Relaxed structures from a DFT study of these cases:
- an O vacancy with added 2 H near the interface of amorphous Al2O3 on amorphous InGaZnO4
- an O vacancy near the interface of amorphous Al2O3 on amorphous InGaZnO4

They can include metastable forms and reference structures, such as a clean host or a free molecule. Learned potentials proposed many of the starting structures, and made any amorphous part.

A periodic cell (Al52Ga20H2In20O157Zn20, charge +2), relaxed in r2SCAN:
271
Lattice="11 0 0 0 11 0 0 0 25.6374" pbc="T T T"
O 7.677 9.505 0.181
O 0.337 9.936 0.231
Ga 8.365 3.777 0.359
In 2.604 3.946 0.514
O 5.724 7.161 0.556
Zn 3.61 0.52 0.735
Zn 7.298 0.309 0.916
In 9.509 9.029 0.963
Ga 5.727 5.277 1.131
O 9.047 5.338 1.127
In 0.006 6.144 1.101
In 3.601 7.516 1.121
O 1.439 7.742 1.14
O 5.889 3.234 1.173
O 3.875 5.404 1.297
O 3.134 2.204 1.644
O 9.13 2.65 1.613
O 3.391 9.772 1.595
O 0.44 0.986 1.737
Zn 0.032 2.913 1.656
Zn 1.514 9.689 1.882
O 0.994 4.494 2.134
O 5.864 0.289 2.331
O 8.789 10.64 2.343
O 9.7 7.558 2.486
Ga 5.807 2.117 2.586
O 6.434 5.561 2.873
Zn 8.505 5.842 2.992
Ga 10.359 0.312 3.06
O 4.358 7.682 3.098
Ga 2.854 2.035 3.445
Zn 8.881 2.887 3.532
O 0.39 9.745 3.475
In 4.304 9.87 3.513
O 1.099 6.725 3.681
O 7.197 2.081 3.798
O 4.61 2.681 3.9
Zn 5.026 4.702 4.013
Ga 1.362 4.882 3.957
Ga 10.771 7.977 3.952
O 2.898 0.343 4.093
In 7.399 10.942 4.166
O 1.592 3.005 4.305
O 9.401 4.555 4.265
Zn 2.92 7.107 4.294
In 6.075 7.327 4.335
O 10.096 1.456 4.466
O 6.067 9.391 4.458
O 3.227 5.172 4.561
O 7.981 6.888 4.983
Zn 1.61 10.19 5.029
O 2.983 8.841 5.11
Ga 5.694 2.428 5.539
O 6.202 4.22 5.537
O 8.803 10.072 5.463
Zn 0.121 2.978 5.65
O 10.675 8.123 5.747
O 6.568 0.895 5.939
O 0.87 4.925 5.878
In 8.316 4.979 5.98
O 5.056 6.82 6.128
In 2.788 4.077 6.412
In 9.786 0.562 6.497
O 4.115 2.343 6.592
In 8.702 8.254 6.61
Zn 0.302 6.543 6.735
O 0.843 10.757 6.716
In 3.878 8.299 6.945
O 9.698 2.657 6.995
Zn 2.713 0.939 7.118
O 1.476 2.542 7.159
O 4.133 10.402 7.31
Zn 5.66 5.402 7.393
O 9.423 6.302 7.388
O 1.756 7.689 7.593
In 6.341 10.827 7.677
O 7.429 4.452 7.802
O 7.033 8.813 7.781
Ga 0.815 9.298 7.883
O 4.002 4.522 8.048
O 8.424 0.425 8.134
In 8.069 2.565 8.506
O 6.057 1.887 8.634
Ga 4.391 2.719 8.568
O 10.103 9.029 8.563
In 0.237 3.049 8.792
Zn 8.545 5.522 9.032
O 3.306 1.173 9.118
O 4.186 8.326 9.055
Ga 3.86 10.222 9.222
O 5.918 6.115 9.28
O 1.938 9.759 9.341
O 10.931 1.098 9.479
O 9.439 3.813 9.638
Zn 2.24 7.596 9.573
In 6.3 8.15 9.647
O 5.683 10.399 9.815
O 1.699 3.874 9.997
In 9.327 10.953 9.999
Zn 1.618 0.513 10.104
Ga 9.98 7.897 10.088
O 8.307 7.074 10.216
Ga 4.674 5.282 10.33
O 0.471 6.905 10.339
O 4.531 3.412 10.392
Zn 6.085 1.289 10.555
O 8.037 1.535 10.571
O 3.18 6.399 10.762
Ga 2.874 2.981 11.198
O 9.743 9.365 11.254
In 1.194 5.304 11.565
O 2.164 1.37 11.695
In 9.179 2.869 11.703
O 3.376 9.364 11.813
Zn 7.51 6.278 11.947
O 5.416 5.928 12.017
Ga 4.206 7.509 11.96
O 5.881 8.485 11.953
O 5.19 1.229 12.238
O 10.971 3.633 12.247
O 8.107 4.54 12.396
Zn 5 10.331 12.36
O 2.817 4.208 12.542
O 10.08 1.056 12.721
Ga 0.902 1.251 13.009
Ga 9.778 8.938 13.047
O 8.288 7.744 13.212
Ga 2.277 9.131 13.301
Zn 4.33 4.896 13.41
O 0.533 8.282 13.367
O 3.245 7.368 13.505
O 0.584 5.596 13.598
Ga 5.887 2.049 13.689
Ga 6.67 8.434 13.746
O 7.742 2.181 13.755
O 1.477 10.735 13.907
O 5.847 3.857 14.043
Al 0.074 3.973 14.036
Al 7.737 4.046 14.046
O 6.231 10.182 14.07
O 0.956 2.458 14.347
O 9.469 9.954 14.537
Al 0.652 6.979 14.578
In 9.291 1.095 14.747
O 9.434 3.77 14.819
O 7.471 5.544 15.073
O 3.077 9.235 15.125
O 5.745 7.591 15.232
Al 3.609 7.506 15.317
O 5.301 1.452 15.388
O 4.089 5.698 15.357
O 10.201 7.24 15.526
Al 1.882 10.424 15.637
O 1.936 6.784 15.735
Al 6.181 10.935 15.662
Al 5.802 5.67 15.799
O 3.052 3.4 15.871
O 0.646 4.263 16.012
Al 8.669 6.49 16.011
Al 9.814 8.968 15.954
Al 1.408 2.503 16.081
Al 2.397 5.048 16.076
O 7.826 0.337 16.215
O 2.227 0.961 16.332
Al 4.584 2.756 16.428
O 8.208 8.237 16.377
O 0.413 9.642 16.417
O 10.543 1.888 16.532
Al 9.86 3.616 16.633
O 5.729 4.098 16.794
O 5.541 9.752 16.811
Al 6.521 8.209 16.916
O 8.112 2.864 17.233
O 8.993 5.195 17.205
O 3.917 7.666 17.291
O 6.651 6.372 17.382
Al 7.294 4.377 17.573
Al 7.905 1.203 17.752
Al 4.174 9.312 17.825
O 2.686 10.122 17.774
O 4.273 1.918 17.949
O 2.358 5.247 17.863
O 1.554 2.572 18.069
Al 0.93 9.552 18.131
Al 2.612 1.029 18.154
Al 2.697 6.888 18.329
O 10.403 3.609 18.489
Al 10.887 1.807 18.586
O 6.496 0.591 18.654
O 1.289 7.887 18.671
O 6.75 8.494 18.721
O 10.188 9.112 18.738
O 0.838 0.205 18.84
O 9.306 0.887 18.779
Al 1.202 4.242 18.785
Al 7.221 6.789 19.128
O 7.477 4.722 19.316
Al 9.432 4.981 19.285
O 8.969 6.777 19.354
Al 5.104 1.549 19.484
Al 10.634 7.484 19.471
O 0.221 5.689 19.573
O 4.567 9.36 19.629
Al 6.393 10.01 19.748
Al 9.479 10.398 19.7
O 3.288 0.896 19.931
O 3.538 6.707 19.883
O 2.14 4.077 20.349
O 0.486 1.949 20.439
O 6.002 6.382 20.38
O 5.927 2.854 20.528
O 7.978 10.197 20.513
Al 1.008 0.231 20.703
Al 4.881 7.777 20.683
Al 6.272 4.638 20.782
O 5.557 0.376 20.873
O 2.068 9.736 20.868
Al 3.774 10.485 20.941
O 9.606 4.511 20.978
Al 2.98 5.472 21.004
O 10.431 10.509 21.132
O 10.87 7.627 21.266
Al 1.426 2.921 21.496
O 6.2 8.765 21.493
Al 0.027 5.612 21.574
Al 1.674 8.165 21.741
Al 6.601 1.639 21.844
O 4.378 4.727 21.867
O 1.758 6.306 21.946
O 3.624 8.145 21.989
Al 7.603 9.616 22.132
O 8.232 2.343 22.308
O 7.18 4.896 22.386
O 1.077 0.475 22.548
Al 8.836 4.16 22.477
O 2.788 2.398 22.55
O 0.539 3.975 22.566
O 3.907 10.835 22.781
H 4.677 5.816 22.873
Al 10.611 10.391 22.889
O 7.007 0.095 23.002
Al 4.191 3.337 22.977
O 9.853 5.935 23.004
O 9.086 9.119 22.979
O 5.631 2.347 23.173
Al 10.118 7.668 23.214
O 0.703 8.82 23.279
Al 2.546 0.807 23.351
O 5.083 6.458 23.548
Al 4.173 8.035 23.623
Al 6.718 5.81 23.818
Al 5.404 10.854 23.775
Al 8.72 1.743 23.913
O 10.036 0.579 24.209
O 9.369 3.554 24.209
H 7.483 7.257 24.199
O 5.437 9.12 24.241
Al 0.178 3.967 24.274
O 4.148 3.528 24.723
O 2.87 8.076 24.744
O 2.2 0.515 25.002
Al 5.716 2.546 25.083
O 10.395 7.643 25.086
Al 1.113 8.425 25.073
O 5.19 0.795 25.246
O 7.536 1.952 25.227
O 6.831 4.731 25.185
O 1.087 5.173 25.154
O 0.647 2.61 25.321
Al 6.591 8.31 25.281
Al 0.505 0.785 25.531

A periodic cell (Al52Ga20H2In20O157Zn20, charge +2), relaxed in r2SCAN:
271
Lattice="11 0 0 0 11 0 0 0 25.6374" pbc="T T T"
O 7.674 9.431 0.151
O 0.373 9.956 0.248
Ga 8.467 4.006 0.342
In 2.503 3.978 0.571
Zn 3.605 0.524 0.736
O 5.795 7.173 0.73
Zn 7.32 0.2 0.934
In 9.518 9.028 0.929
O 5.717 3.153 1.039
Ga 5.729 5.276 1.135
In 3.639 7.534 1.108
O 9.042 5.535 1.16
In 0.029 6.217 1.176
O 1.465 7.769 1.17
O 3.871 5.401 1.251
O 3.067 2.217 1.619
O 9.082 2.81 1.577
O 3.396 9.78 1.59
O 0.379 1.032 1.722
Zn 10.991 2.938 1.655
Zn 1.521 9.679 1.901
O 0.958 4.511 2.173
O 5.83 0.272 2.284
O 8.786 10.641 2.33
Ga 5.786 2.106 2.521
O 9.711 7.641 2.527
O 6.428 5.463 2.881
Ga 10.35 0.318 3.06
Zn 8.511 5.915 3.052
O 4.335 7.669 3.111
Ga 2.84 2.051 3.433
Zn 8.841 2.921 3.516
O 0.41 9.789 3.5
In 4.311 9.87 3.5
O 7.184 2.06 3.716
O 1.068 6.74 3.699
O 4.607 2.677 3.858
Zn 5.004 4.692 4.029
Ga 1.334 4.894 3.991
Ga 10.775 8.035 3.988
O 2.909 0.354 4.061
In 7.397 10.941 4.147
O 1.591 3.01 4.327
O 9.408 4.559 4.277
Zn 2.893 7.118 4.298
In 6.056 7.313 4.318
O 10.061 1.477 4.448
O 6.077 9.381 4.431
O 3.208 5.179 4.568
O 7.969 6.871 4.952
Zn 1.642 10.235 5.041
O 2.983 8.855 5.11
O 8.803 10.071 5.445
Ga 5.658 2.414 5.523
O 6.194 4.193 5.539
Zn 0.094 2.985 5.65
O 10.671 8.145 5.783
O 6.559 0.895 5.907
O 0.851 4.93 5.896
In 8.303 4.959 5.988
O 5.058 6.818 6.126
In 2.768 4.069 6.414
In 9.771 0.57 6.486
O 4.089 2.33 6.575
In 8.685 8.257 6.609
O 0.834 10.77 6.716
Zn 0.285 6.547 6.754
In 3.877 8.299 6.943
O 9.665 2.664 6.981
Zn 2.687 0.943 7.138
O 1.448 2.546 7.164
O 4.127 10.405 7.305
Zn 5.648 5.404 7.402
O 9.397 6.305 7.379
O 1.753 7.687 7.59
In 6.329 10.833 7.662
O 7.412 4.455 7.811
O 7.015 8.813 7.767
Ga 0.804 9.295 7.869
O 3.994 4.512 8.034
O 8.412 0.423 8.12
In 8.059 2.566 8.509
O 6.048 1.883 8.619
Ga 4.385 2.719 8.565
O 10.094 9.031 8.562
In 0.23 3.055 8.808
Zn 8.53 5.526 9.037
O 3.299 1.176 9.116
O 4.18 8.329 9.05
Ga 3.854 10.223 9.218
O 5.907 6.119 9.284
O 1.931 9.762 9.328
O 10.924 1.097 9.471
O 9.43 3.816 9.636
Zn 2.238 7.598 9.572
In 6.293 8.156 9.649
O 5.681 10.401 9.801
O 1.704 3.874 9.997
In 9.32 10.948 9.986
Zn 1.607 0.506 10.108
Ga 9.978 7.899 10.089
O 8.301 7.081 10.212
O 0.467 6.901 10.328
O 4.533 3.412 10.386
Ga 4.678 5.282 10.351
Zn 6.082 1.282 10.551
O 8.034 1.534 10.561
O 3.18 6.404 10.763
Ga 2.877 2.977 11.2
O 9.747 9.37 11.249
In 1.198 5.305 11.565
O 2.16 1.368 11.692
In 9.175 2.86 11.713
O 3.37 9.368 11.811
O 5.877 8.492 11.949
O 5.418 5.933 12.025
Zn 7.513 6.282 11.955
Ga 4.204 7.514 11.963
O 5.187 1.23 12.235
O 10.968 3.636 12.242
O 8.106 4.541 12.39
Zn 4.989 10.334 12.374
O 2.827 4.211 12.535
O 10.083 1.057 12.723
Ga 0.905 1.248 13.016
Ga 9.78 8.943 13.044
O 8.287 7.753 13.2
Ga 2.275 9.133 13.304
Zn 4.33 4.898 13.425
O 0.533 8.281 13.361
O 3.243 7.367 13.504
O 0.589 5.595 13.593
Ga 5.889 2.046 13.689
O 7.745 2.18 13.743
Ga 6.67 8.439 13.746
O 1.479 10.736 13.915
O 5.851 3.853 14.035
Al 0.077 3.974 14.035
Al 7.736 4.049 14.043
O 6.229 10.188 14.067
O 0.971 2.466 14.341
O 9.473 9.957 14.532
Al 0.656 6.978 14.575
In 9.291 1.098 14.752
O 9.434 3.768 14.814
O 7.47 5.551 15.06
O 3.084 9.236 15.116
O 5.748 7.598 15.227
Al 3.615 7.509 15.317
O 5.304 1.456 15.392
O 4.097 5.7 15.356
O 10.202 7.236 15.518
Al 1.894 10.422 15.649
O 1.94 6.783 15.731
Al 6.182 10.937 15.664
Al 5.809 5.681 15.808
O 3.059 3.403 15.877
Al 9.819 8.966 15.946
O 0.648 4.265 16.006
Al 8.668 6.489 16.009
Al 1.413 2.505 16.081
Al 2.399 5.049 16.078
O 7.828 0.334 16.213
O 2.24 0.966 16.331
Al 4.59 2.758 16.44
O 8.215 8.241 16.363
O 0.415 9.639 16.413
O 10.548 1.888 16.522
Al 9.86 3.615 16.633
O 5.736 4.104 16.794
O 5.542 9.753 16.808
Al 6.535 8.221 16.918
O 8.114 2.854 17.23
O 8.988 5.189 17.197
O 3.919 7.666 17.278
O 6.659 6.386 17.375
Al 7.3 4.367 17.581
Al 7.909 1.194 17.756
Al 4.181 9.307 17.827
O 2.689 10.114 17.758
O 2.358 5.247 17.864
O 4.286 1.921 17.967
O 1.556 2.574 18.065
Al 0.928 9.544 18.128
Al 2.617 1.029 18.154
Al 2.697 6.892 18.318
O 10.4 3.607 18.488
Al 10.893 1.806 18.589
O 6.505 0.576 18.658
O 1.282 7.878 18.656
O 6.787 8.511 18.713
O 10.19 9.108 18.748
O 0.847 0.202 18.824
O 9.315 0.882 18.776
Al 1.199 4.244 18.788
Al 7.232 6.797 19.124
O 7.47 4.712 19.318
Al 9.427 4.971 19.303
O 8.976 6.767 19.361
Al 5.131 1.535 19.497
Al 10.64 7.478 19.479
O 0.219 5.683 19.576
O 4.581 9.348 19.625
Al 9.486 10.399 19.707
Al 6.406 9.999 19.764
O 3.267 0.879 19.932
O 3.539 6.733 19.865
O 0.495 1.941 20.43
O 2.122 4.084 20.352
O 6.022 6.404 20.362
O 7.989 10.223 20.534
O 5.987 2.798 20.563
Al 1.043 0.222 20.681
Al 4.891 7.765 20.697
Al 6.21 4.642 20.783
O 5.54 0.361 20.879
O 2.083 9.706 20.854
Al 3.782 10.466 20.93
O 9.623 4.493 20.994
Al 3.024 5.472 20.974
O 10.462 10.504 21.123
O 10.89 7.61 21.28
Al 1.444 2.902 21.493
O 6.219 8.764 21.485
O 4.466 4.652 21.618
Al 0.063 5.591 21.574
Al 1.712 8.145 21.746
Al 6.593 1.623 21.902
O 1.791 6.284 21.94
O 3.649 8.115 22.009
Al 7.613 9.614 22.141
O 8.236 2.325 22.382
O 7.179 4.887 22.37
O 1.111 0.482 22.522
O 2.847 2.378 22.513
Al 8.819 4.162 22.476
O 0.57 3.95 22.58
Al 4.215 3.408 22.824
O 3.901 10.801 22.765
Al 10.655 10.387 22.873
O 6.934 0.066 23.002
O 9.917 5.914 23.029
O 9.108 9.126 22.977
Al 10.145 7.666 23.204
Al 2.577 0.806 23.33
O 5.64 2.476 23.264
O 0.73 8.826 23.277
Al 4.173 7.854 23.643
Al 6.602 5.751 23.782
O 5.001 6.339 23.795
Al 5.362 10.704 23.773
Al 8.81 1.757 23.963
O 10.111 0.585 24.207
O 9.369 3.586 24.245
H 7.478 7.166 24.192
Al 0.185 4.037 24.27
O 5.411 9.013 24.261
O 3.836 4.047 24.445
H 4.11 5.001 24.416
O 2.864 8.055 24.758
O 2.213 0.571 24.988
Al 5.941 2.358 25.068
O 10.42 7.668 25.086
Al 1.131 8.437 25.078
O 5.131 0.759 25.169
O 7.61 1.751 25.247
O 6.862 4.705 25.201
O 1.035 5.234 25.208
O 0.652 2.664 25.329
Al 6.6 8.199 25.264
Al 0.525 0.812 25.527

A periodic cell (Al52Ga20H2In20O157Zn20, charge +2), relaxed in r2SCAN:
271
Lattice="11 0 0 0 11 0 0 0 25.6374" pbc="T T T"
O 7.702 9.606 0.173
O 0.316 9.878 0.179
Ga 8.388 3.809 0.328
In 2.671 3.976 0.492
Zn 3.606 0.517 0.735
O 5.752 7.311 0.707
Zn 7.38 0.387 0.94
In 9.504 9.014 0.906
O 5.912 3.285 1.129
Ga 5.808 5.381 1.082
In 0.053 6.132 1.102
In 3.619 7.55 1.124
O 1.448 7.735 1.078
O 9.129 5.313 1.166
O 3.939 5.445 1.229
O 3.147 2.225 1.614
O 9.151 2.632 1.562
Zn 0.066 2.884 1.624
O 3.381 9.775 1.595
O 0.452 0.942 1.71
Zn 1.494 9.67 1.831
O 1.046 4.462 2.11
O 5.889 0.325 2.313
O 9.71 7.581 2.443
O 8.803 10.646 2.352
Ga 5.83 2.16 2.541
O 6.461 5.582 2.861
Zn 8.526 5.855 2.993
Ga 10.375 0.3 3.056
O 4.329 7.687 3.124
Ga 2.876 2.051 3.423
Zn 8.907 2.896 3.483
O 0.414 9.74 3.461
In 4.298 9.874 3.513
O 1.086 6.716 3.628
O 7.211 2.117 3.772
O 4.627 2.705 3.864
Ga 1.378 4.877 3.936
Ga 10.771 7.984 3.926
Zn 5.038 4.723 3.976
O 2.911 0.361 4.082
In 7.398 10.961 4.133
O 1.619 3.008 4.308
O 9.42 4.549 4.262
Zn 2.891 7.118 4.301
In 6.077 7.338 4.313
O 10.122 1.468 4.446
O 6.069 9.404 4.44
O 3.236 5.185 4.539
O 7.99 6.894 4.957
Zn 1.612 10.214 5.016
O 2.965 8.851 5.117
O 8.803 10.081 5.439
Ga 5.706 2.445 5.506
O 6.203 4.24 5.517
Zn 0.123 2.997 5.636
O 10.674 8.118 5.721
O 6.581 0.913 5.914
O 0.885 4.938 5.858
In 8.312 4.981 5.962
O 5.072 6.838 6.123
In 2.8 4.076 6.386
In 9.786 0.574 6.467
O 4.13 2.346 6.569
In 8.701 8.259 6.582
Zn 0.301 6.547 6.722
O 0.84 10.764 6.707
In 3.878 8.302 6.937
O 9.707 2.662 6.986
Zn 2.721 0.952 7.106
O 1.483 2.55 7.148
O 4.141 10.412 7.294
Zn 5.661 5.411 7.385
O 9.421 6.31 7.372
O 1.75 7.694 7.592
In 6.347 10.835 7.65
O 7.43 4.455 7.789
O 7.043 8.822 7.771
Ga 0.821 9.309 7.88
O 4.005 4.524 8.029
O 8.43 0.431 8.108
In 8.075 2.568 8.493
O 6.064 1.886 8.624
Ga 4.402 2.726 8.552
O 10.111 9.039 8.569
In 0.244 3.047 8.784
Zn 8.549 5.525 9.016
O 4.185 8.334 9.044
O 3.311 1.182 9.111
Ga 3.867 10.234 9.201
O 5.918 6.118 9.279
O 1.948 9.769 9.335
O 10.938 1.105 9.495
O 9.441 3.813 9.627
Zn 2.246 7.601 9.57
In 6.299 8.156 9.636
O 5.688 10.399 9.799
O 1.703 3.867 9.998
In 9.335 10.934 9.961
Zn 1.625 0.514 10.114
Ga 9.986 7.894 10.088
O 8.312 7.071 10.21
Ga 4.682 5.285 10.339
O 0.479 6.906 10.344
O 4.539 3.416 10.379
Zn 6.099 1.279 10.544
O 8.051 1.519 10.559
O 3.185 6.406 10.764
Ga 2.886 2.972 11.188
O 9.75 9.366 11.252
In 1.209 5.302 11.566
O 2.17 1.367 11.71
In 9.183 2.859 11.69
O 3.365 9.363 11.835
Zn 7.513 6.269 11.94
O 5.873 8.486 11.949
O 5.419 5.93 12.025
Ga 4.2 7.511 11.972
O 5.199 1.226 12.226
O 10.961 3.651 12.239
O 8.104 4.528 12.392
Zn 4.996 10.33 12.36
O 2.832 4.202 12.53
O 10.091 1.073 12.745
Ga 0.915 1.25 13.033
Ga 9.777 8.927 13.041
O 8.283 7.739 13.203
Ga 2.271 9.131 13.322
Zn 4.329 4.898 13.418
O 0.532 8.269 13.377
O 3.245 7.36 13.521
O 0.629 5.575 13.621
Ga 5.887 2.043 13.684
Ga 6.663 8.423 13.741
O 7.74 2.178 13.763
O 1.458 10.73 13.941
O 5.841 3.85 14.044
Al 0.063 3.968 14.021
Al 7.735 4.041 14.045
O 6.229 10.173 14.068
O 0.968 2.48 14.357
O 9.477 9.941 14.534
Al 0.659 6.967 14.588
In 9.285 1.084 14.75
O 9.439 3.774 14.824
O 7.463 5.539 15.068
O 3.06 9.227 15.141
O 5.741 7.585 15.234
Al 3.607 7.502 15.334
O 5.297 1.439 15.38
O 4.084 5.691 15.374
O 10.194 7.217 15.518
Al 1.863 10.405 15.674
Al 6.179 10.923 15.66
Al 5.8 5.657 15.807
O 1.93 6.782 15.764
O 3.045 3.394 15.895
Al 9.809 8.944 15.943
Al 8.664 6.47 16.015
Al 1.398 2.502 16.097
O 0.643 4.259 16.087
Al 2.401 5.048 16.102
O 7.829 0.316 16.21
O 2.202 0.953 16.353
Al 4.582 2.74 16.424
O 8.21 8.22 16.384
O 10.543 1.885 16.545
O 0.393 9.612 16.466
Al 9.851 3.608 16.644
O 5.728 4.079 16.797
O 5.538 9.742 16.81
Al 6.52 8.199 16.918
O 8.11 2.836 17.228
O 8.972 5.171 17.205
O 3.9 7.673 17.293
O 6.631 6.362 17.383
Al 7.29 4.343 17.586
Al 7.914 1.178 17.749
Al 4.177 9.312 17.838
O 2.675 10.106 17.789
O 4.274 1.883 17.934
O 2.376 5.255 17.895
O 1.549 2.571 18.099
Al 2.607 1.02 18.165
Al 0.918 9.531 18.184
Al 2.689 6.909 18.351
O 10.371 3.596 18.533
O 6.507 0.556 18.641
Al 10.884 1.804 18.612
Al 1.167 4.25 18.741
O 6.754 8.481 18.725
O 9.31 0.876 18.79
O 1.282 7.889 18.793
O 10.183 9.091 18.823
O 0.84 0.2 18.868
Al 7.199 6.763 19.125
O 7.47 4.685 19.327
Al 9.381 4.97 19.324
O 8.934 6.761 19.336
Al 5.12 1.516 19.461
O 0.184 5.707 19.504
Al 10.566 7.471 19.561
O 4.587 9.356 19.637
Al 6.415 9.993 19.75
Al 9.486 10.409 19.738
O 3.293 0.905 19.936
O 3.597 6.727 19.862
O 1.983 4.169 20.398
O 6.024 6.367 20.393
O 0.472 1.952 20.466
O 5.946 2.788 20.477
O 7.985 10.223 20.541
Al 1.029 0.234 20.725
Al 4.935 7.769 20.689
Al 6.155 4.597 20.799
O 5.569 0.337 20.862
O 2.117 9.744 20.892
Al 3.815 10.506 20.945
Al 3.047 5.482 20.961
O 9.641 4.606 21.07
O 10.479 10.448 21.143
Al 0.22 5.534 21.378
Al 1.389 2.929 21.544
O 10.587 7.294 21.482
O 6.248 8.739 21.511
O 4.394 4.619 21.688
Al 6.62 1.618 21.807
O 1.82 6.399 21.84
Al 1.875 8.235 21.87
O 3.728 8.157 22.025
Al 7.611 9.628 22.161
O 8.252 2.31 22.272
O 6.998 4.677 22.376
O 1.068 0.533 22.546
Al 8.714 4.159 22.47
O 2.76 2.443 22.595
O 0.561 4.102 22.595
O 3.905 10.873 22.768
Al 4.237 3.34 22.896
Al 10.648 10.336 22.903
O 7.028 0.107 23.011
O 9.101 9.134 22.992
O 5.589 2.238 23.138
Al 9.831 7.512 23.181
O 0.831 8.897 23.228
O 8.869 6.006 23.259
Al 2.544 0.819 23.357
Al 7.109 5.903 23.718
O 5.293 6.498 23.672
Al 4.288 8.026 23.655
Al 5.399 10.952 23.772
Al 8.725 1.712 23.882
H 4.762 5.719 23.911
O 10.043 0.553 24.203
O 9.405 3.524 24.173
Al 0.202 3.888 24.294
H 7.449 7.504 24.288
O 5.417 9.221 24.288
O 4.238 3.683 24.629
O 2.909 7.972 24.693
O 10.451 7.553 24.938
O 2.199 0.455 24.996
Al 1.129 8.37 24.977
Al 5.727 2.583 25.057
O 1.092 5.128 25.142
O 7.535 1.987 25.184
O 6.937 4.871 25.194
O 5.149 0.87 25.252
O 0.686 2.548 25.302
Al 6.578 8.407 25.327
Al 0.5 0.734 25.508
